Relaxed point defects in TeSeRa2 (R-3m)

Each is one defect in a periodic cell, named by the atoms that it adds and removes. Nearby atoms may have rearranged, and its site needn't be the most stable one. Unless it was free, the lattice is the bulk crystal's, which may come from another functional.

As in place of one Se atom (AsRa24Se11Te12, charge +1, atomic moments summing to 1 μB), loosely relaxed in r2SCAN+rVV10:
48
Lattice="9.8991 0 0 4.9495 8.5728 0 0 0 24.3214" pbc="T T T"
Te 2.482 4.28 -0.001
Te 7.432 4.282 -0.001
Te 4.956 8.567 -0.002
Te 9.906 8.567 -0.001
Ra 2.472 1.421 2.123
Ra 7.43 1.422 2.125
Ra 4.952 5.715 2.127
Ra 9.9 5.71 2.13
Se 4.955 2.861 4.059
Se 9.905 2.859 4.066
Se 7.432 7.145 4.065
Se 12.373 7.142 4.064
Ra 4.954 0.024 5.911
Ra 2.494 4.278 5.912
Ra 7.417 4.28 5.907
Ra 4.952 8.572 5.942
Te 7.447 1.412 8.147
Te 4.952 5.734 8.146
Te 9.916 5.739 8.077
Te 2.455 1.413 8.162
Ra 4.954 2.854 10.239
Ra 9.892 2.951 10.205
Ra 7.497 7.083 10.205
Ra 12.306 7.095 10.198
Se 2.478 4.282 12.158
Se 7.427 4.282 12.159
As 4.951 8.568 12.158
Se 9.902 8.568 12.157
Ra 2.547 1.468 14.118
Ra 7.356 1.481 14.112
Ra 4.961 5.613 14.11
Ra 9.902 5.71 14.076
Te 4.937 2.826 16.237
Te 9.899 2.834 16.179
Te 7.406 7.143 16.17
Te 12.4 7.155 16.151
Ra 7.441 4.294 18.406
Ra 12.357 4.288 18.408
Ra 9.9 8.543 18.412
Ra 4.951 8.565 18.38
Se 2.48 1.425 20.255
Se 7.422 1.424 20.253
Se 4.949 5.707 20.253
Se 9.899 5.708 20.26
Ra 4.957 2.857 22.185
Ra 9.905 2.853 22.188
Ra 7.426 7.143 22.19
Ra 12.384 7.143 22.191

As in place of one Se atom (AsRa24Se11Te12, charge +3), loosely relaxed in r2SCAN+rVV10:
48
Lattice="9.8991 0 0 4.9495 8.5728 0 0 0 24.3214" pbc="T T T"
Ra 2.418 1.403 2.101
Ra 7.392 1.402 2.087
Ra 4.919 5.707 2.085
Ra 9.845 5.699 2.102
Se 4.909 2.818 4.002
Se 9.841 2.839 4.045
Se 12.34 7.092 4.04
Se 7.376 7.122 4.052
Ra 2.455 4.191 5.799
Ra 7.33 4.233 5.8
Ra 9.868 8.557 5.812
Ra 14.785 8.554 5.849
Te 9.861 5.613 7.956
Te 2.444 1.286 8.134
Te 7.373 1.439 8.13
Te 4.829 5.692 8.091
Ra 12.165 7.084 9.946
Ra 7.432 6.869 9.987
Ra 4.847 2.845 10.137
Ra 9.907 2.87 10.062
Se 12.367 4.515 12.018
Se 7.434 3.947 12.114
Se 4.585 0.094 12.392
As 7.352 7.924 13.189
Ra 5.052 5.56 14.025
Ra 9.821 5.634 13.996
Ra 7.285 1.437 14.304
Ra 2.461 2.31 14.433
Te 7.429 7.585 15.817
Te 12.408 6.999 16.063
Te 9.651 2.985 16.338
Te 5.085 3.025 16.401
Ra 5.008 0.017 18.433
Ra 9.791 0.031 18.422
Ra 12.321 4.337 18.519
Ra 7.409 4.366 18.646
Se 2.449 1.38 20.141
Se 7.391 1.453 20.24
Se 4.888 5.785 20.254
Se 9.895 5.796 20.271
Ra 4.895 2.861 22.224
Ra 9.898 2.858 22.225
Ra 7.395 7.179 22.225
Ra 12.349 7.172 22.261
Te 4.902 0.007 24.316
Te 9.87 0.007 24.303
Te 7.391 4.271 24.266
Te 12.336 4.28 24.309

As in place of one Se atom (AsRa24Se11Te12, charge +2, atomic moments summing to 0.5 μB), relaxed in r2SCAN+rVV10:
48
Lattice="9.8991 0 0 4.9495 8.5728 0 0 0 24.3214" pbc="T T T"
Ra 2.412 1.416 2.101
Ra 7.382 1.409 2.091
Ra 4.907 5.707 2.089
Ra 9.84 5.706 2.102
Se 4.905 2.819 4.006
Se 9.833 2.846 4.041
Se 7.375 7.129 4.042
Se 12.332 7.1 4.034
Ra 2.455 4.2 5.827
Ra 7.321 4.248 5.829
Ra 9.863 8.558 5.842
Ra 14.789 8.551 5.872
Te 9.867 5.615 7.973
Te 2.442 1.292 8.098
Te 7.394 1.434 8.107
Te 4.831 5.704 8.085
Ra 7.427 6.891 10.038
Ra 12.166 7.096 10.008
Ra 4.855 2.832 10.147
Ra 9.927 2.864 10.096
Se 12.369 4.472 12.042
Se 4.799 0.019 12.112
Se 7.443 3.958 12.089
As 7.509 7.89 13.235
Ra 5.07 5.607 14.024
Ra 9.821 5.674 14.026
Ra 7.263 1.414 14.229
Ra 2.44 2.203 14.433
Te 12.405 7.022 16.09
Te 7.343 7.435 16.065
Te 9.636 2.962 16.317
Te 5.076 3.003 16.369
Ra 4.96 0.015 18.406
Ra 9.791 0.046 18.41
Ra 12.315 4.338 18.48
Ra 7.393 4.441 18.562
Se 2.438 1.415 20.19
Se 7.365 1.493 20.244
Se 4.867 5.787 20.274
Se 9.894 5.791 20.284
Ra 4.885 2.878 22.201
Ra 9.878 2.87 22.201
Ra 7.384 7.183 22.208
Ra 12.336 7.189 22.239
Te 4.89 0.018 24.314
Te 9.863 0.012 24.305
Te 7.38 4.281 24.278
Te 12.32 4.294 24.309
